Relaxed point defects in Sc6Pd7Ga16 (Fm-3m)

Each is one defect in a periodic cell, named by the atoms that it adds and removes. Nearby atoms may have rearranged, and its site needn't be the most stable one. Unless it was free, the lattice is the bulk crystal's, which may come from another functional.

One Sc vacancy (Ga32Pd14Sc11), relaxed in r2SCAN:
57
Lattice="6.224 0 6.224 0 -6.224 -6.224 18.6719 18.6719 12.4479" pbc="T T T"
Ga 1.622 -4.749 -4.706
Pd 3.101 -6.179 -3.136
Ga 4.532 -4.592 -1.632
Ga 1.622 -1.517 -1.475
Ga 4.45 -1.511 -1.519
Pd 6.155 -6.184 -0.04
Pd 3.101 -3.088 -0.045
Sc 6.254 -2.938 -0.009
Pd 9.346 3.057 0.046
Ga 4.45 1.519 1.511
Ga 4.327 -1.582 1.582
Ga 8.074 -1.841 1.841
Ga 8.045 1.803 1.875
Ga 10.611 4.315 1.909
Sc 12.433 6.24 2.531
Sc 6.254 0.009 2.938
Pd 6.136 -2.978 2.978
Pd 9.368 -0.013 3.126
Pd 6.209 3.075 3.149
Pd 12.378 2.98 3.244
Pd 9.346 6.178 3.167
Ga 8.045 4.349 4.421
Ga 10.872 4.603 4.638
Ga 7.941 1.498 4.726
Ga 13.989 4.79 4.7
Ga 11.016 7.728 4.72
Ga 13.969 7.779 4.669
Ga 10.668 1.468 4.756
Sc 12.545 2.876 6.232
Pd 9.368 3.098 6.237
Sc 9.018 6.232 6.216
Sc 16.236 6.229 6.219
Pd 15.497 9.341 6.184
Sc 12.433 9.917 6.208
Pd 12.361 6.092 6.356
Ga 13.989 7.748 7.658
Ga 17.089 10.954 7.718
Ga 14.128 4.634 7.814
Ga 10.872 7.81 7.845
Ga 10.814 4.51 7.938
Ga 16.664 8.218 8.205
Ga 14.357 10.447 8.225
Pd 18.659 9.341 9.331
Pd 15.497 12.487 9.331
Sc 12.545 6.216 9.572
Sc 18.612 12.452 9.808
Ga 14.56 8.305 10.367
Ga 16.664 10.467 10.454
Ga 20.533 10.581 10.497
Ga 16.776 14.387 10.509
Ga 20.439 14.384 10.512
Sc 21.086 12.456 12.44
Sc 18.612 15.088 12.444
Ga 20.22 17.184 13.936
Ga 23.245 14.007 13.997
Ga 20.533 14.399 14.315
Ga 23.245 17.123 17.113

One Pd vacancy (Ga32Pd13Sc12), relaxed in r2SCAN:
57
Lattice="6.224 0 6.224 0 -6.224 -6.224 18.6719 18.6719 12.4479" pbc="T T T"
Ga 1.34 -4.667 -4.788
Pd 0 -2.839 -2.838
Ga 4.222 -1.998 -1.963
Ga 4.788 -4.885 -1.558
Ga 1.558 -1.437 -1.34
Pd 3.386 -3.387 0
Sc 6.206 -2.474 0.024
Sc 3.751 -0.025 0.018
Ga 8.153 1.934 1.94
Ga 10.546 4.321 1.902
Ga 4.194 -2.032 2.031
Ga 8.187 -2.003 1.997
Ga 4.227 1.962 2.002
Sc 6.2 -0.019 2.473
Sc 12.479 6.246 2.499
Pd 2.838 -0.001 2.838
Pd 9.298 -0.003 3.136
Pd 6.222 3.087 3.15
Pd 9.406 6.223 3.182
Ga 10.508 1.928 4.289
Ga 8.159 4.283 4.295
Ga 13.958 4.668 4.645
Ga 7.728 1.503 4.72
Ga 10.938 4.644 4.669
Ga 10.893 7.802 4.714
Ga 14.001 7.776 4.671
Sc 12.418 2.499 6.247
Pd 9.312 3.072 6.226
Pd 15.49 3.181 6.224
Pd 12.448 6.223 6.224
Sc 16.172 6.254 6.201
Pd 15.599 9.359 6.222
Sc 12.471 9.947 6.193
Sc 8.724 6.2 6.254
Ga 10.869 7.778 7.734
Ga 17.168 10.943 7.728
Ga 10.895 4.67 7.777
Ga 14.003 4.713 7.803
Ga 14.027 7.733 7.779
Ga 16.743 8.163 8.159
Ga 14.388 10.512 8.153
Pd 12.448 9.265 9.266
Pd 18.674 9.374 9.312
Pd 15.584 12.449 9.297
Sc 12.425 6.193 9.948
Sc 18.69 12.471 9.975
Ga 16.71 14.444 10.446
Ga 20.703 14.478 10.417
Ga 14.35 8.125 10.546
Ga 16.737 10.518 10.508
Ga 20.674 10.485 10.451
Sc 21.145 12.465 12.424
Sc 18.696 14.92 12.43
Ga 20.108 17.113 13.788
Ga 23.556 13.883 14.005
Ga 20.669 14.449 14.41
Ga 23.338 17.331 17.235

One Ga vacancy (Ga31Pd14Sc12), relaxed in r2SCAN:
57
Lattice="6.224 0 6.224 0 -6.224 -6.224 18.6719 18.6719 12.4479" pbc="T T T"
Pd 1.373 -4.782 -4.795
Ga 4.223 -2.013 -1.97
Ga 4.872 -4.82 -1.526
Ga 1.535 -1.537 -1.341
Pd 3.359 -3.382 -0.029
Pd 9.32 3.102 0.011
Sc 6.229 -2.538 0.071
Sc 3.675 -0.006 0.067
Ga 10.566 4.327 1.891
Ga 8.24 -2.099 2.039
Ga 8.15 1.919 1.985
Ga 4.136 1.995 2.023
Sc 6.203 -0.05 2.518
Sc 12.474 6.262 2.504
Pd 6.226 3.125 3.108
Pd 9.157 -0.01 3.303
Ga 10.493 1.914 4.3
Ga 8.154 4.28 4.294
Ga 10.932 4.696 4.643
Ga 10.879 7.818 4.626
Ga 13.95 7.76 4.639
Ga 13.971 4.65 4.684
Ga 7.673 1.502 4.935
Pd 9.435 3.205 6.201
Sc 16.17 6.242 6.189
Pd 12.401 6.315 6.204
Pd 15.523 9.293 6.226
Sc 12.463 9.896 6.179
Sc 12.404 2.471 6.285
Sc 8.724 6.182 6.29
Ga 17.058 10.965 7.681
Ga 10.922 4.748 7.802
Ga 13.997 4.7 7.752
Ga 10.849 7.763 7.817
Ga 13.999 7.76 7.8
Ga 16.769 8.141 8.115
Ga 14.33 10.54 8.11
Pd 18.659 9.524 9.119
Pd 15.565 6.228 9.336
Pd 12.451 9.299 9.333
Pd 15.554 12.419 9.321
Sc 12.421 6.195 9.964
Sc 18.704 12.485 9.96
Ga 20.719 14.481 10.322
Ga 20.675 10.409 10.397
Ga 16.655 14.453 10.413
Ga 16.757 10.52 10.521
Ga 14.325 8.088 10.589
Sc 21.171 12.484 12.402
Sc 18.723 14.97 12.413
Ga 19.995 17.49 13.806
Ga 23.65 13.808 13.912
Ga 20.727 14.512 14.451
Ga 22.766 16.534 14.509
Pd 21.851 18.618 15.619
Pd 24.866 15.73 15.723
Ga 23.418 17.239 17.294
